Relaxed structures: Pnma PdGe(111) on Fm-3m CaF2(111)

2 cells of PdGe(111) on 7 of CaF2(111), with [1-10] along [1-21]; the film is strained by −1.2% and −4.2% in the plane and +2.8% along its normal. The learned potential PET-MAD placed the film on the substrate, for up to three pairs of terminations. DFT then relaxed up to 6 Å on each side of the interface, with the rest of the substrate held and the rest of the film rigid, and the same atoms of each slab alone.

The interface (42 Ca, 84 F, 40 Ge and 40 Pd atoms), relaxed in r2SCAN+rVV10:
206
Lattice="0 6.6465 0 -13.4308 -3.3233 0 0 0 46.08" pbc="T T F"
F -13.427 -3.321 7.001
F -11.508 0.002 7.001
F -7.67 0.002 7.001
F -3.833 0.002 7.001
F -9.589 3.325 7.001
F -5.752 3.325 7.001
F -1.914 3.325 7.001
Ca -11.51 -2.217 7.81
Ca -13.429 1.106 7.81
Ca -9.591 1.106 7.81
Ca -5.754 1.106 7.81
Ca -1.917 1.106 7.81
Ca -7.673 4.429 7.81
Ca -3.835 4.429 7.81
F -13.426 -1.108 8.6
F -9.589 -1.108 8.6
F -5.752 -1.108 8.6
F -11.508 2.216 8.6
F -7.67 2.216 8.6
F -3.833 2.216 8.6
F -1.914 5.539 8.6
F -11.512 -2.216 10.143
F -9.593 1.107 10.143
F -5.756 1.107 10.143
F -1.918 1.107 10.143
F -7.674 4.431 10.143
F -3.837 4.431 10.143
F 0 4.43 10.143
Ca -9.597 -1.108 10.926
Ca -5.76 -1.108 10.926
Ca -11.516 2.215 10.926
Ca -7.678 2.215 10.926
Ca -3.841 2.215 10.926
Ca -0.004 2.215 10.926
Ca -1.922 5.538 10.926
F -11.512 -0.002 11.715
F -7.675 -0.002 11.715
F -3.837 -0.002 11.715
F -9.593 3.322 11.715
F -5.756 3.322 11.715
F -1.919 3.322 11.715
F 0 6.645 11.715
F -9.593 -1.108 13.286
F -5.756 -1.108 13.286
F -11.512 2.216 13.286
F -7.675 2.216 13.286
F -3.837 2.216 13.286
F 0 2.215 13.286
F -1.919 5.539 13.286
Ca -11.512 0 14.069
Ca -7.675 0 14.069
Ca -3.837 0 14.069
Ca 0 0 14.069
Ca -9.593 3.323 14.069
Ca -5.756 3.323 14.069
Ca -1.919 3.323 14.069
F -11.512 -2.216 14.853
F -9.593 1.108 14.853
F -5.756 1.108 14.853
F -1.919 1.108 14.853
F -7.675 4.431 14.853
F -3.837 4.431 14.853
F 0 4.431 14.853
F -11.512 0 16.419
F -7.675 0 16.419
F -3.837 0 16.419
F 0 0 16.419
F -9.593 3.323 16.419
F -5.756 3.323 16.419
F -1.919 3.323 16.419
Ca -11.512 -2.216 17.203
Ca -9.593 1.108 17.203
Ca -5.756 1.108 17.203
Ca -1.919 1.108 17.203
Ca -7.675 4.431 17.203
Ca -3.837 4.431 17.203
Ca 0 4.431 17.203
F -9.593 -1.108 17.986
F -5.756 -1.108 17.986
F -11.512 2.216 17.986
F -7.675 2.216 17.986
F -3.837 2.216 17.986
F 0 2.215 17.986
F -1.919 5.539 17.986
F -11.509 -2.222 19.548
F -13.429 1.108 19.553
F -9.588 1.103 19.551
F -5.758 1.107 19.552
F -1.924 1.105 19.551
F -7.67 4.432 19.556
F -3.845 4.436 19.555
Ca -13.427 -1.11 20.319
Ca -9.584 -1.117 20.332
Ca -5.752 -1.109 20.345
Ca -11.51 2.211 20.335
Ca -7.679 2.219 20.339
Ca -3.848 2.216 20.329
Ca -1.923 5.545 20.335
F -11.495 -0.014 21.106
F -7.663 0.007 21.125
F -3.844 0.01 21.14
F -0.004 0 21.119
F -9.599 3.311 21.122
F -5.764 3.32 21.132
F -1.923 3.323 21.092
F -13.428 -1.093 22.634
F -9.558 -1.151 22.661
F -5.747 -1.134 22.696
F -11.522 2.191 22.667
F -7.692 2.242 22.691
F -3.842 2.249 22.662
F -1.929 5.534 22.668
Ca -11.493 -0.049 23.427
Ca -7.659 0.028 23.444
Ca -0.001 0.03 23.449
Ca -1.936 3.316 23.404
Ca -3.834 0.024 23.491
Ca -9.632 3.303 23.486
Ca -5.748 3.306 23.485
F -13.429 1.097 24.147
F -1.901 1.139 24.149
F -11.526 -2.23 24.185
F -9.615 1.032 24.191
F -5.747 1.123 24.178
F -7.673 4.427 24.261
F -3.802 4.446 24.297
Pd -6.918 -1.392 26.282
Pd -0.231 3.699 26.31
Pd -9.525 -0.288 26.611
Pd -2.899 4.646 26.554
Ge -2.416 0.37 26.998
Ge -9.109 2.09 27.06
Ge -6.014 0.515 27.383
Ge -11.747 -0.496 27.519
Pd -4.14 2.103 27.532
Ge -12.682 2.214 27.499
Pd -10.84 3.823 27.551
Ge -5.05 4.459 27.608
Pd -0.156 1.181 27.809
Pd -6.854 2.812 27.883
Ge -1.819 3.012 28.019
Ge -8.51 -1.967 28.064
Pd -1.426 5.462 28.833
Pd -8.119 0.487 28.901
Pd -4.109 -0.327 29.076
Pd -10.809 1.347 29.082
Ge -3.701 2.056 29.953
Ge -10.415 3.725 29.969
Pd -12.061 -1.083 30.127
Pd -5.341 3.906 30.171
Ge -0.522 0.647 30.276
Ge -7.231 2.316 30.325
Ge -6.212 -0.322 30.396
Ge -12.937 1.335 30.386
Pd -8.084 -1.926 30.591
Pd -1.37 3.047 30.555
Ge -9.778 -0.135 30.795
Ge -3.043 4.852 30.79
Pd -2.651 0.588 31.619
Pd -9.372 2.25 31.625
Pd -5.348 1.519 31.911
Pd -12.063 3.18 31.911
Ge -11.665 -1.076 32.706
Ge -4.95 3.909 32.706
Pd -6.622 -0.936 32.953
Pd -13.338 0.726 32.953
Ge -1.761 2.434 33.077
Ge -8.476 4.096 33.077
Ge -0.769 -0.183 33.207
Ge -7.484 1.478 33.207
Pd -9.338 -0.139 33.331
Pd -2.623 4.846 33.331
Ge -4.297 0.004 33.578
Ge -11.012 1.666 33.578
Pd -10.609 -2.576 34.367
Pd -3.893 2.409 34.367
Pd -13.304 -1.661 34.65
Pd -6.588 3.324 34.65
Ge -6.212 -0.941 35.507
Ge -12.927 0.72 35.507
Pd -7.875 0.859 35.657
Pd -1.159 5.844 35.657
Ge -9.722 -0.762 35.922
Ge -3.007 4.223 35.922
Ge -1.988 1.619 36.029
Ge -8.704 3.28 36.029
Pd -3.874 0.006 36.072
Pd -10.589 1.668 36.072
Ge -5.569 1.81 36.329
Ge -12.285 3.471 36.329
Pd -11.88 -0.763 37.124
Pd -5.164 4.221 37.124
Pd -7.825 -1.489 37.502
Pd -1.11 3.496 37.502
Ge -7.386 0.825 38.29
Ge -0.671 5.81 38.29
Pd -2.303 1.025 38.42
Pd -9.018 2.686 38.42
Ge -4.121 -0.621 38.728
Ge -10.836 1.041 38.728
Pd -5.016 1.728 38.683
Pd -11.731 3.39 38.683
Ge -9.969 -1.465 38.882
Ge -3.253 3.52 38.882
Ge -0.021 1.835 39.091
Ge -6.736 3.496 39.091

The strained slab of Pnma PdGe(111) alone (40 Ge and 40 Pd atoms), relaxed in r2SCAN+rVV10:
80
Lattice="0 6.6465 0 -13.4308 -3.3233 0 0 0 25.92" pbc="T T F"
Pd -6.971 -1.347 6.587
Pd -0.256 3.638 6.587
Pd -9.585 -0.315 6.902
Pd -2.87 4.67 6.902
Ge -2.417 0.396 7.236
Ge -9.133 2.058 7.236
Ge -6.015 0.551 7.654
Ge -12.73 2.212 7.654
Ge -11.78 -0.516 7.808
Pd -4.151 2.131 7.828
Pd -10.866 3.792 7.828
Ge -5.065 4.469 7.808
Pd -0.17 1.165 8.127
Pd -6.886 2.827 8.128
Ge -8.552 -1.994 8.325
Ge -1.837 2.991 8.325
Pd -8.128 0.486 9.143
Pd -1.412 5.471 9.143
Pd -4.122 -0.324 9.32
Pd -10.838 1.337 9.32
Ge -3.723 2.049 10.239
Ge -10.438 3.711 10.239
Pd -12.072 -1.079 10.412
Pd -5.357 3.906 10.412
Ge -6.227 -0.326 10.65
Ge -0.531 0.65 10.574
Ge -12.943 1.336 10.65
Ge -7.247 2.311 10.574
Pd -8.099 -1.935 10.839
Pd -1.384 3.05 10.839
Ge -9.784 -0.132 11.048
Ge -3.068 4.853 11.048
Pd -2.67 0.583 11.893
Pd -9.386 2.244 11.893
Pd -5.363 1.517 12.176
Pd -12.078 3.179 12.176
Ge -11.68 -1.077 12.971
Ge -4.965 3.907 12.971
Pd -6.637 -0.937 13.219
Pd -13.352 0.724 13.219
Ge -1.776 2.433 13.342
Ge -8.491 4.095 13.342
Ge -0.784 -0.185 13.472
Ge -7.499 1.477 13.472
Pd -9.353 -0.14 13.596
Pd -2.638 4.845 13.596
Ge -4.312 0.003 13.843
Ge -11.027 1.665 13.843
Pd -10.624 -2.577 14.633
Pd -3.908 2.408 14.633
Pd -13.319 -1.662 14.915
Pd -6.603 3.323 14.915
Ge -6.227 -0.943 15.772
Ge -12.942 0.719 15.772
Pd -7.89 0.858 15.922
Pd -1.174 5.843 15.922
Ge -9.737 -0.764 16.187
Ge -3.022 4.221 16.187
Pd -3.889 0.005 16.337
Ge -2.003 1.617 16.294
Pd -10.604 1.666 16.337
Ge -8.719 3.279 16.294
Ge -5.584 1.808 16.594
Ge -12.3 3.47 16.594
Pd -11.894 -0.765 17.389
Pd -5.179 4.22 17.389
Pd -7.84 -1.49 17.767
Pd -1.125 3.495 17.767
Ge -7.401 0.823 18.555
Ge -0.686 5.808 18.555
Pd -2.317 1.023 18.685
Pd -9.033 2.685 18.685
Pd -5.031 1.727 18.948
Pd -11.746 3.389 18.948
Ge -4.136 -0.622 18.993
Ge -10.851 1.039 18.993
Ge -9.984 -1.467 19.147
Ge -3.268 3.518 19.147
Ge -0.036 1.833 19.356
Ge -6.751 3.495 19.356

The interface (42 Ca, 84 F, 40 Ge and 40 Pd atoms), relaxed in r2SCAN+rVV10:
206
Lattice="0 6.6465 0 -13.4308 -3.3233 0 0 0 46.08" pbc="T T F"
F -13.427 -3.321 6.945
F -11.508 0.002 6.945
F -7.67 0.002 6.945
F -3.833 0.002 6.945
F -9.589 3.325 6.945
F -5.752 3.325 6.945
F -1.914 3.325 6.945
Ca -11.51 -2.217 7.754
Ca -13.429 1.106 7.754
Ca -9.591 1.106 7.754
Ca -5.754 1.106 7.754
Ca -1.917 1.106 7.754
Ca -7.673 4.429 7.754
Ca -3.835 4.429 7.754
F -13.426 -1.108 8.544
F -9.589 -1.108 8.544
F -5.752 -1.108 8.544
F -11.508 2.216 8.544
F -7.67 2.216 8.544
F -3.833 2.216 8.544
F -1.914 5.539 8.544
F -11.512 -2.216 10.086
F -9.593 1.107 10.086
F -5.756 1.107 10.086
F -1.918 1.107 10.086
F -7.674 4.431 10.086
F -3.837 4.431 10.086
F 0 4.43 10.086
Ca -9.597 -1.108 10.87
Ca -5.76 -1.108 10.87
Ca -11.516 2.215 10.87
Ca -7.678 2.215 10.87
Ca -3.841 2.215 10.87
Ca -0.004 2.215 10.87
Ca -1.922 5.538 10.87
F -11.512 -0.002 11.659
F -7.675 -0.002 11.659
F -3.837 -0.002 11.659
F -9.593 3.322 11.659
F -5.756 3.322 11.659
F -1.919 3.322 11.659
F 0 6.645 11.659
F -9.593 -1.108 13.23
F -5.756 -1.108 13.23
F -11.512 2.216 13.23
F -7.675 2.216 13.23
F -3.837 2.216 13.23
F 0 2.215 13.23
F -1.919 5.539 13.23
Ca -11.512 0 14.013
Ca -7.675 0 14.013
Ca -3.837 0 14.013
Ca 0 0 14.013
Ca -9.593 3.323 14.013
Ca -5.756 3.323 14.013
Ca -1.919 3.323 14.013
F -11.512 -2.216 14.796
F -9.593 1.108 14.796
F -5.756 1.108 14.796
F -1.919 1.108 14.796
F -7.675 4.431 14.796
F -3.837 4.431 14.796
F 0 4.431 14.796
F -11.512 0 16.363
F -7.675 0 16.363
F -3.837 0 16.363
F 0 0 16.363
F -9.593 3.323 16.363
F -5.756 3.323 16.363
F -1.919 3.323 16.363
Ca -11.512 -2.216 17.146
Ca -9.593 1.108 17.146
Ca -5.756 1.108 17.146
Ca -1.919 1.108 17.146
Ca -7.675 4.431 17.146
Ca -3.837 4.431 17.146
Ca 0 4.431 17.146
F -9.593 -1.108 17.93
F -5.756 -1.108 17.93
F -11.512 2.216 17.93
F -7.675 2.216 17.93
F -3.837 2.216 17.93
F 0 2.215 17.93
F -1.919 5.539 17.93
F -11.516 -2.211 19.496
F -9.6 1.11 19.49
F -5.764 1.11 19.496
F -1.926 1.108 19.49
F -7.684 4.429 19.489
F -3.844 4.426 19.491
F -0.008 4.428 19.489
Ca -9.606 -1.11 20.269
Ca -5.766 -1.107 20.269
Ca -11.518 2.224 20.272
Ca -7.682 2.216 20.276
Ca -3.847 2.215 20.276
Ca -0.012 2.216 20.275
Ca -1.923 5.532 20.267
F -7.695 -0.005 21.049
F -3.843 -0.006 21.046
F -0.011 6.643 21.046
F -11.527 0.024 21.054
F -9.59 3.315 21.069
F -5.769 3.334 21.062
F -1.933 3.312 21.068
F -9.64 -1.115 22.586
F -5.774 -1.088 22.598
F -7.662 2.193 22.616
F -3.883 2.199 22.608
F -0.001 2.198 22.598
F -11.526 2.268 22.614
F -1.925 5.532 22.585
Ca -11.53 0.034 23.371
Ca -7.731 -0.016 23.366
Ca -3.831 -0.022 23.362
Ca -0.029 -0.007 23.385
Ca -9.602 3.319 23.412
Ca -5.774 3.345 23.393
Ca -1.933 3.314 23.404
F -9.621 1.103 24.136
F -1.949 1.095 24.125
F -7.718 4.436 24.098
F -3.841 4.432 24.124
F -0.017 4.42 24.118
F -11.528 -2.135 24.233
F -5.754 1.068 24.22
Pd -12.88 -1.53 26.326
Pd -6.153 0.16 26.349
Ge -5.681 4.44 26.746
Ge -12.413 2.757 26.782
Ge -9.187 -2.208 27.098
Ge -2.46 -0.554 27.114
Ge -8.437 0.29 27.119
Ge -1.698 1.927 27.154
Pd -0.69 4.324 27.249
Pd -7.41 2.679 27.257
Pd -10.118 2.021 27.475
Pd -3.39 3.67 27.478
Ge -11.699 0.13 27.648
Ge -4.989 1.816 27.688
Pd -11.3 -2.26 28.54
Pd -4.582 -0.595 28.529
Pd -7.267 -1.478 28.752
Pd -0.552 0.141 28.808
Ge -6.887 2.772 29.629
Ge -0.168 4.404 29.628
Pd -8.555 0.938 29.818
Pd -1.843 2.586 29.83
Ge -3.72 4.188 29.943
Ge -9.399 -1.47 30.048
Ge -10.432 2.531 29.951
Ge -2.701 0.184 30.06
Pd -11.279 0.133 30.247
Pd -4.569 1.793 30.266
Ge -12.96 -1.662 30.459
Ge -6.252 0 30.457
Pd -12.56 2.59 31.292
Pd -5.848 4.263 31.29
Pd -8.543 3.34 31.568
Pd -1.826 5 31.565
Ge -8.138 0.934 32.369
Ge -1.422 2.595 32.369
Pd -9.81 -0.868 32.617
Pd -3.095 0.793 32.617
Ge -11.664 0.746 32.741
Ge -4.949 2.408 32.741
Ge -10.672 3.364 32.87
Ge -3.957 5.026 32.87
Pd -12.526 -1.665 32.994
Pd -5.811 -0.004 32.994
Ge -7.485 -1.809 33.241
Ge -0.769 -0.147 33.241
Pd -7.086 2.448 34.038
Pd -0.371 4.11 34.038
Pd -9.783 1.52 34.327
Pd -3.067 3.181 34.327
Ge -9.379 -0.866 35.148
Ge -2.663 0.795 35.148
Pd -11.057 -2.666 35.329
Pd -4.342 -1.004 35.329
Ge -12.931 -1.057 35.557
Ge -6.216 0.605 35.557
Ge -11.913 1.576 35.664
Ge -5.198 3.238 35.664
Pd -7.07 4.835 35.791
Pd -0.355 6.497 35.791
Ge -8.739 3.009 36.005
Ge -2.023 4.671 36.005
Pd -8.353 0.622 36.798
Pd -1.637 2.284 36.798
Pd -11.045 -0.276 37.066
Pd -4.33 1.386 37.066
Ge -10.604 3.942 37.879
Ge -3.888 5.604 37.879
Pd -12.197 2.11 38.136
Pd -5.481 3.771 38.136
Pd -8.21 3.07 38.38
Pd -1.495 4.731 38.38
Ge -7.153 -1.121 38.481
Ge -13.13 -0.317 38.524
Ge -0.437 0.541 38.481
Ge -6.414 1.344 38.524
Ge -9.914 1.31 38.878
Ge -3.199 2.971 38.878
Pd -9.423 -1.055 39.19
Pd -2.708 0.606 39.19

The strained slab of Pnma PdGe(111) alone (40 Ge and 40 Pd atoms), relaxed in r2SCAN+rVV10:
80
Lattice="0 6.6465 0 -13.4308 -3.3233 0 0 0 25.92" pbc="T T F"
Pd -12.988 -1.538 6.546
Pd -6.272 0.124 6.545
Ge -12.485 2.74 6.86
Ge -5.769 4.402 6.86
Ge -9.238 -2.231 7.267
Ge -2.523 -0.57 7.268
Ge -8.538 0.265 7.293
Ge -1.823 1.926 7.292
Pd -7.477 2.648 7.417
Pd -0.761 4.31 7.418
Pd -10.199 2.013 7.635
Pd -3.484 3.675 7.634
Ge -11.78 0.136 7.808
Ge -5.065 1.797 7.809
Pd -11.364 -2.268 8.679
Pd -4.648 -0.607 8.679
Pd -7.335 -1.528 8.952
Pd -0.619 0.134 8.952
Ge -6.948 2.743 9.789
Ge -0.233 4.405 9.789
Pd -8.624 0.922 9.973
Pd -1.908 2.584 9.972
Ge -10.504 2.521 10.101
Ge -3.789 4.183 10.101
Ge -9.478 -1.483 10.21
Ge -2.763 0.179 10.21
Pd -11.35 0.122 10.406
Pd -4.634 1.783 10.406
Ge -13.028 -1.676 10.608
Ge -6.312 -0.015 10.609
Pd -12.627 2.583 11.453
Pd -5.911 4.245 11.453
Pd -8.608 3.329 11.719
Pd -1.893 4.991 11.719
Ge -8.202 0.921 12.523
Ge -1.486 2.583 12.523
Pd -9.874 -0.881 12.771
Pd -3.159 0.781 12.771
Ge -11.728 0.734 12.895
Ge -5.013 2.395 12.895
Ge -10.736 3.351 13.024
Ge -4.021 5.013 13.024
Pd -12.591 -1.678 13.148
Pd -5.875 -0.016 13.148
Ge -7.549 -1.821 13.396
Ge -0.833 -0.159 13.396
Pd -7.15 2.436 14.192
Pd -0.435 4.097 14.192
Pd -9.847 1.507 14.481
Pd -3.132 3.168 14.481
Ge -9.443 -0.879 15.302
Ge -2.728 0.783 15.302
Pd -11.121 -2.678 15.484
Pd -4.406 -1.017 15.484
Ge -12.995 -1.069 15.711
Ge -6.28 0.593 15.711
Ge -11.977 1.563 15.819
Ge -5.262 3.225 15.819
Pd -7.134 4.823 15.945
Pd -0.419 6.484 15.945
Ge -8.803 2.997 16.16
Ge -2.088 4.658 16.16
Pd -8.417 0.61 16.952
Pd -1.701 2.271 16.952
Pd -11.11 -0.289 17.22
Pd -4.394 1.373 17.22
Ge -10.668 3.929 18.033
Ge -3.952 5.591 18.033
Pd -12.261 2.097 18.29
Pd -5.545 3.759 18.29
Pd -8.274 3.057 18.534
Pd -1.559 4.718 18.534
Ge -7.217 -1.133 18.636
Ge -0.501 0.528 18.636
Ge -13.194 -0.33 18.678
Ge -6.478 1.332 18.678
Ge -9.978 1.297 19.033
Ge -3.263 2.959 19.033
Pd -9.487 -1.068 19.344
Pd -2.772 0.593 19.344

The interface (42 Ca, 84 F, 40 Ge and 40 Pd atoms), relaxed in r2SCAN+rVV10:
206
Lattice="0 6.6465 0 -13.4308 -3.3233 0 0 0 46.08" pbc="T T F"
F -13.427 -3.321 6.883
F -11.508 0.002 6.883
F -7.67 0.002 6.883
F -3.833 0.002 6.883
F -9.589 3.325 6.883
F -5.752 3.325 6.883
F -1.914 3.325 6.883
Ca -11.51 -2.217 7.692
Ca -13.429 1.106 7.692
Ca -9.591 1.106 7.692
Ca -5.754 1.106 7.692
Ca -1.917 1.106 7.692
Ca -7.673 4.429 7.692
Ca -3.835 4.429 7.692
F -13.426 -1.108 8.482
F -9.589 -1.108 8.482
F -5.752 -1.108 8.482
F -11.508 2.216 8.482
F -7.67 2.216 8.482
F -3.833 2.216 8.482
F -1.914 5.539 8.482
F -11.512 -2.216 10.025
F -9.593 1.107 10.025
F -5.756 1.107 10.025
F -1.918 1.107 10.025
F -7.674 4.431 10.025
F -3.837 4.431 10.025
F 0 4.43 10.025
Ca -9.597 -1.108 10.809
Ca -5.76 -1.108 10.809
Ca -11.516 2.215 10.809
Ca -7.678 2.215 10.809
Ca -3.841 2.215 10.809
Ca -0.004 2.215 10.809
Ca -1.922 5.538 10.809
F -11.512 -0.002 11.597
F -7.675 -0.002 11.597
F -3.837 -0.002 11.597
F -9.593 3.322 11.597
F -5.756 3.322 11.597
F -1.919 3.322 11.597
F 0 6.645 11.597
F -9.593 -1.108 13.168
F -5.756 -1.108 13.168
F -11.512 2.216 13.168
F -7.675 2.216 13.168
F -3.837 2.216 13.168
F 0 2.215 13.168
F -1.919 5.539 13.168
Ca -11.512 0 13.952
Ca -7.675 0 13.952
Ca -3.837 0 13.952
Ca 0 0 13.952
Ca -9.593 3.323 13.952
Ca -5.756 3.323 13.952
Ca -1.919 3.323 13.952
F -11.512 -2.216 14.735
F -9.593 1.108 14.735
F -5.756 1.108 14.735
F -1.919 1.108 14.735
F -7.675 4.431 14.735
F -3.837 4.431 14.735
F 0 4.431 14.735
F -11.512 0 16.301
F -7.675 0 16.301
F -3.837 0 16.301
F 0 0 16.301
F -9.593 3.323 16.301
F -5.756 3.323 16.301
F -1.919 3.323 16.301
Ca -11.512 -2.216 17.085
Ca -9.593 1.108 17.085
Ca -5.756 1.108 17.085
Ca -1.919 1.108 17.085
Ca -7.675 4.431 17.085
Ca -3.837 4.431 17.085
Ca 0 4.431 17.085
F -9.593 -1.108 17.868
F -5.756 -1.108 17.868
F -11.512 2.216 17.868
F -7.675 2.216 17.868
F -3.837 2.216 17.868
F 0 2.215 17.868
F -1.919 5.539 17.868
F -11.516 -2.193 19.448
F -13.425 1.108 19.429
F -9.609 1.104 19.434
F -5.775 1.097 19.43
F -1.913 1.115 19.431
F -7.689 4.428 19.429
F -3.835 4.416 19.426
Ca -9.605 -1.11 20.231
Ca -5.768 -1.119 20.207
Ca -11.516 2.243 20.224
Ca -7.682 2.205 20.21
Ca -3.845 2.205 20.204
Ca -0.001 2.221 20.222
Ca -1.927 5.54 20.203
F -7.718 -0.026 21.011
F -3.848 -0.015 20.958
F -11.524 0.065 21.04
F -9.588 3.316 21.002
F -5.762 3.314 20.982
F -1.9 3.324 21.005
F -0.012 6.64 20.994
F -5.76 -1.099 22.512
F -7.68 2.186 22.523
F -3.833 2.177 22.501
F -1.943 5.568 22.526
F -13.379 -1.168 22.575
F -9.713 -1.171 22.598
F -11.517 2.384 22.624
Ca -7.677 -0.01 23.341
Ca -3.886 -0.02 23.311
Ca -0.082 -0.013 23.348
Ca -11.526 0.083 23.34
Ca -5.743 3.309 23.321
Ca -1.94 3.328 23.311
Ca -9.517 3.292 23.362
F -9.617 1.098 24.039
F -7.653 4.418 23.985
F -3.828 4.384 23.992
F -0.019 4.427 23.974
F -5.775 1.124 24.059
F -1.971 1.128 24.112
F -11.603 -2.063 24.513
Ge -4.954 -0.702 26.449
Ge -11.583 -2.449 26.532
Ge -8.36 -0.718 26.717
Ge -1.692 0.948 26.709
Ge -7.506 1.787 26.83
Pd -13.36 2.497 26.828
Ge -0.861 3.491 26.864
Pd -6.632 4.121 26.861
Ge -10.991 1.538 27.076
Pd -9.328 3.418 27.11
Pd -2.629 5.16 27.11
Ge -4.253 3.252 27.16
Pd -10.518 -0.71 28.006
Pd -3.832 0.963 28.034
Pd -13.187 -1.616 28.384
Pd -6.479 0.007 28.419
Ge -12.812 2.6 29.224
Ge -6.079 4.256 29.224
Pd -7.78 2.466 29.442
Pd -1.068 4.13 29.446
Ge -9.651 4.099 29.537
Ge -2.951 5.743 29.52
Ge -8.653 0.055 29.622
Ge -1.911 1.702 29.63
Pd -10.497 1.705 29.748
Pd -3.775 3.324 29.817
Ge -12.142 -0.118 30.029
Ge -5.444 1.526 30.028
Pd -11.783 -2.524 30.878
Pd -5.061 -0.869 30.887
Pd -7.758 -1.781 31.148
Pd -1.044 -0.129 31.165
Ge -7.355 2.452 31.95
Ge -0.64 4.114 31.95
Pd -9.027 0.65 32.198
Pd -2.312 2.312 32.198
Ge -10.882 2.265 32.322
Ge -4.166 3.926 32.322
Ge -9.889 -1.764 32.451
Ge -3.174 -0.102 32.451
Pd -11.744 -0.147 32.575
Pd -5.028 1.515 32.575
Ge -13.417 -1.951 32.822
Ge -6.702 -0.29 32.822
Pd -13.019 2.305 33.618
Pd -6.304 3.967 33.618
Pd -8.996 3.065 33.942
Pd -2.281 4.727 33.942
Ge -8.604 0.677 34.742
Ge -1.888 2.339 34.742
Pd -10.284 -1.125 34.947
Pd -3.568 0.536 34.947
Ge -12.159 0.485 35.151
Ge -5.444 2.147 35.151
Ge -11.142 3.11 35.214
Ge -4.427 4.772 35.214
Pd -13.014 -1.928 35.343
Pd -6.299 -0.267 35.343
Ge -7.944 4.543 35.582
Ge -1.228 6.204 35.582
Pd -7.554 2.153 36.443
Pd -0.838 3.815 36.443
Pd -10.252 1.289 36.632
Pd -3.536 2.95 36.632
Ge -9.873 -1.162 37.48
Ge -3.158 0.499 37.48
Pd -11.496 3.632 37.655
Pd -4.781 5.293 37.655
Ge -13.352 -1.385 37.922
Ge -6.636 0.277 37.922
Pd -7.566 4.569 38.007
Pd -0.851 6.231 38.007
Ge -12.379 1.355 38.131
Ge -5.663 3.017 38.131
Ge -9.28 2.814 38.532
Ge -2.565 4.476 38.532
Pd -8.795 0.465 38.923
Pd -2.079 2.126 38.923
Pd -11.482 -0.557 39.237
Pd -4.766 1.105 39.237

The strained slab of Pnma PdGe(111) alone (40 Ge and 40 Pd atoms), relaxed in r2SCAN+rVV10:
80
Lattice="0 6.6465 0 -13.4308 -3.3233 0 0 0 25.92" pbc="T T F"
Ge -11.678 -2.348 6.513
Ge -4.963 -0.687 6.513
Ge -8.43 -0.68 6.815
Ge -1.715 0.982 6.815
Ge -7.591 1.837 6.947
Ge -0.875 3.499 6.946
Pd -13.391 2.506 6.985
Pd -6.675 4.168 6.986
Pd -9.383 3.499 7.225
Pd -2.668 5.161 7.224
Ge -11.02 1.606 7.297
Ge -4.305 3.268 7.297
Pd -10.596 -0.693 8.153
Pd -3.88 0.968 8.153
Pd -13.244 -1.643 8.511
Pd -6.528 0.019 8.511
Ge -12.849 2.6 9.344
Ge -6.133 4.262 9.344
Pd -7.833 2.455 9.575
Ge -9.72 4.071 9.622
Pd -1.118 4.117 9.575
Ge -3.005 5.732 9.621
Ge -8.694 0.042 9.739
Ge -1.978 1.704 9.739
Pd -10.541 1.667 9.959
Pd -3.826 3.328 9.959
Ge -12.211 -0.137 10.146
Ge -5.495 1.525 10.146
Pd -11.826 -2.529 11.012
Pd -5.111 -0.867 11.012
Pd -7.811 -1.779 11.267
Pd -1.095 -0.117 11.267
Ge -7.397 2.453 12.077
Ge -0.681 4.115 12.077
Pd -9.069 0.652 12.325
Pd -2.354 2.313 12.325
Ge -10.923 2.266 12.449
Ge -4.208 3.928 12.449
Ge -9.931 -1.763 12.578
Ge -3.216 -0.101 12.578
Pd -11.785 -0.145 12.702
Pd -5.07 1.516 12.702
Ge -6.744 -0.289 12.949
Ge -0.028 1.373 12.949
Pd -13.061 2.307 13.746
Pd -6.345 3.968 13.746
Pd -9.038 3.066 14.069
Pd -2.323 4.728 14.069
Ge -8.645 0.678 14.869
Ge -1.93 2.34 14.869
Pd -10.325 -1.124 15.074
Pd -3.61 0.538 15.074
Ge -12.201 0.487 15.278
Ge -5.486 2.148 15.278
Ge -11.184 3.112 15.341
Ge -4.468 4.773 15.341
Pd -13.056 -1.927 15.471
Pd -6.34 -0.265 15.471
Ge -7.985 4.544 15.709
Ge -1.27 6.206 15.709
Pd -7.595 2.154 16.57
Pd -0.88 3.816 16.57
Pd -10.293 1.29 16.759
Pd -3.578 2.952 16.759
Ge -9.915 -1.161 17.607
Ge -3.199 0.501 17.607
Pd -11.538 3.633 17.782
Pd -4.822 5.295 17.782
Ge -13.393 -1.384 18.049
Ge -6.678 0.278 18.049
Pd -7.608 4.571 18.134
Pd -0.892 6.232 18.134
Ge -12.421 1.357 18.258
Ge -5.705 3.018 18.258
Ge -9.322 2.816 18.659
Ge -2.606 4.477 18.659
Pd -8.836 0.466 19.05
Pd -2.121 2.128 19.05
Pd -11.523 -0.555 19.364
Pd -4.808 1.106 19.364
